Relaxed structures from a DFT study of the reaction Ru(cymene)(tmm)* → Ru(CH2C(CH)CH2)(cymene)* + H* on Ru(0001) precovered with 5.0 H per nm²

They can include metastable forms and reference structures, such as a clean host or a free molecule. Learned potentials proposed many of the starting structures, and made any amorphous part.

A slab (H8Ru100), relaxed in rev-vdW-DF2 with the first 50 atoms held:
108
Lattice="13.5531 0 0 -6.7765 11.7373 0 0 0 25" pbc="T T F"
Ru 0 1.565 6
Ru 2.711 1.565 6
Ru 5.421 1.565 6
Ru 8.132 1.565 6
Ru 10.842 1.565 6
Ru -1.355 3.912 6
Ru 1.355 3.912 6
Ru 4.066 3.912 6
Ru 6.777 3.912 6
Ru 9.487 3.912 6
Ru -2.711 6.26 6
Ru 0 6.26 6
Ru 2.711 6.26 6
Ru 5.421 6.26 6
Ru 8.132 6.26 6
Ru -4.066 8.607 6
Ru -1.355 8.607 6
Ru 1.355 8.607 6
Ru 4.066 8.607 6
Ru 6.776 8.607 6
Ru -5.421 10.955 6
Ru -2.711 10.955 6
Ru 0 10.955 6
Ru 2.711 10.955 6
Ru 5.421 10.955 6
Ru 1.355 0.782 8.138
Ru 4.066 0.782 8.138
Ru 6.777 0.782 8.138
Ru 9.487 0.782 8.138
Ru 12.198 0.782 8.138
Ru 0 3.13 8.138
Ru 2.711 3.13 8.138
Ru 5.421 3.13 8.138
Ru 8.132 3.13 8.138
Ru 10.843 3.13 8.138
Ru -1.355 5.477 8.138
Ru 1.355 5.477 8.138
Ru 4.066 5.477 8.138
Ru 6.777 5.477 8.138
Ru 9.487 5.477 8.138
Ru -2.711 7.825 8.138
Ru 0 7.825 8.138
Ru 2.711 7.825 8.138
Ru 5.421 7.825 8.138
Ru 8.132 7.825 8.138
Ru -4.066 10.172 8.138
Ru -1.355 10.172 8.138
Ru 1.355 10.172 8.138
Ru 4.066 10.172 8.138
Ru 6.777 10.172 8.138
Ru 0 1.566 10.278
Ru 2.71 1.571 10.257
Ru 5.421 1.565 10.274
Ru 8.137 1.569 10.272
Ru 10.838 1.567 10.273
Ru -1.349 3.91 10.254
Ru 1.356 3.906 10.264
Ru 4.065 3.909 10.269
Ru 6.772 3.912 10.258
Ru 9.488 3.907 10.272
Ru -2.709 6.26 10.277
Ru 0.001 6.257 10.275
Ru 2.711 6.26 10.273
Ru 5.424 6.261 10.274
Ru 8.132 6.259 10.277
Ru -4.066 8.609 10.262
Ru -1.351 8.605 10.265
Ru 1.359 8.608 10.277
Ru 4.065 8.611 10.255
Ru 6.771 8.603 10.263
Ru -5.419 10.953 10.274
Ru -2.714 10.956 10.269
Ru 0.001 10.954 10.28
Ru 2.714 10.951 10.255
Ru 5.422 10.954 10.276
Ru 4.051 0.79 12.347
Ru 0.004 3.141 12.332
Ru 2.712 3.134 12.331
Ru 5.417 3.139 12.33
Ru 10.859 3.145 12.35
Ru 4.07 5.46 12.333
Ru 5.399 7.831 12.35
Ru -4.063 10.17 12.334
Ru 4.058 10.166 12.329
Ru 1.372 0.787 12.351
Ru 6.785 0.801 12.354
Ru 9.482 0.76 12.35
Ru 12.196 0.782 12.352
Ru 8.114 3.146 12.352
Ru -1.36 5.442 12.354
Ru 1.376 5.448 12.351
Ru 6.767 5.454 12.351
Ru 9.492 5.454 12.355
Ru -2.726 7.832 12.374
Ru 0.01 7.82 12.403
Ru 2.746 7.819 12.352
Ru 8.131 7.841 12.371
Ru -1.375 10.183 12.375
Ru 1.384 10.194 12.355
Ru 6.782 10.167 12.352
H 0.003 0.004 13.425
H 5.399 0.022 13.425
H 9.493 2.339 13.405
H -1.351 7.039 13.413
H 1.386 7.026 13.417
H -4.074 7.063 13.428
H 6.751 7.061 13.41
H 0.004 9.391 13.411
